Relaxed crystal structures

PdSiS3 (C2/m), relaxed in r2SCAN+rVV10:
{"group": "C2/m", "cell": {"a": 14.015, "b": 3.403, "c": 9.081, "beta": 106.8}, "sites": [["Pd", "4i", 0.1103, 0, 0.4735], ["Si", "4i", 0.4153, 0, 0.196], ["S", "4i", 0.1262, 0, 0.9548], ["S", "4i", 0.3251, 0, 0.3495], ["S", "4i", 0.4264, 0, 0.71]]}

YGaS3 (Ama2), relaxed in r2SCAN+rVV10:
{"group": "Ama2", "cell": {"a": 3.861, "b": 20.722, "c": 6.328}, "sites": [["Y", "4b", 0.25, 0.1698, 0], ["Ga", "4b", 0.25, 0.3834, 0.0646], ["S", "4b", 0.25, 0.0713, 0.7063], ["S", "4b", 0.25, 0.2822, 0.2301], ["S", "4b", 0.25, 0.39, 0.7133]]}

YGaS3 (Cmcm), relaxed in r2SCAN+rVV10:
{"group": "Cmcm", "cell": {"a": 3.862, "b": 15.918, "c": 7.073}, "sites": [["Y", "4c", 0, 0.1922, 0.25], ["Ga", "4c", 0, 0.4382, 0.25], ["S", "4c", 0, 0.0147, 0.25], ["S", "8f", 0, 0.3372, 0.0177]]}

SmInS3 (Pmc21), relaxed in r2SCAN+rVV10:
{"group": "Pmc2_1", "cell": {"a": 4, "b": 8.322, "c": 6.918}, "sites": [["Sm", "2a", 0, 0.1129, 0], ["In", "2b", 0.5, 0.3462, 0.4327], ["S", "2a", 0, 0.2484, 0.6115], ["S", "2b", 0.5, 0.0379, 0.2805], ["S", "2b", 0.5, 0.3676, 0.0649]]}

SmInS3 (Pnma), relaxed in r2SCAN+rVV10:
{"group": "Pnma", "cell": {"a": 7.863, "b": 3.945, "c": 13.447}, "sites": [["Sm", "4c", 0.098, 0.25, 0.1707], ["In", "4c", 0.3369, 0.25, 0.9423], ["S", "4c", 0.1765, 0.25, 0.7828], ["S", "4c", 0.3524, 0.25, 0.5143], ["S", "4c", 0.4751, 0.25, 0.1193]]}

YAlS3 (Ama2), relaxed in r2SCAN+rVV10:
{"group": "Ama2", "cell": {"a": 3.864, "b": 20.73, "c": 6.327}, "sites": [["Y", "4b", 0.25, 0.17, 0], ["Al", "4b", 0.25, 0.3828, 0.0651], ["S", "4b", 0.25, 0.0735, 0.7008], ["S", "4b", 0.25, 0.2833, 0.2273], ["S", "4b", 0.25, 0.3883, 0.7163]]}

SmInS3 (R3c), relaxed in r2SCAN+rVV10:
{"group": "R3c", "cell": {"a": 6.862, "c": 17.855}, "sites": [["Sm", "6a", 0, 0, 0], ["In", "6a", 0, 0, 0.2125], ["S", "18b", 0.0523, 0.3559, 0.2773]]}
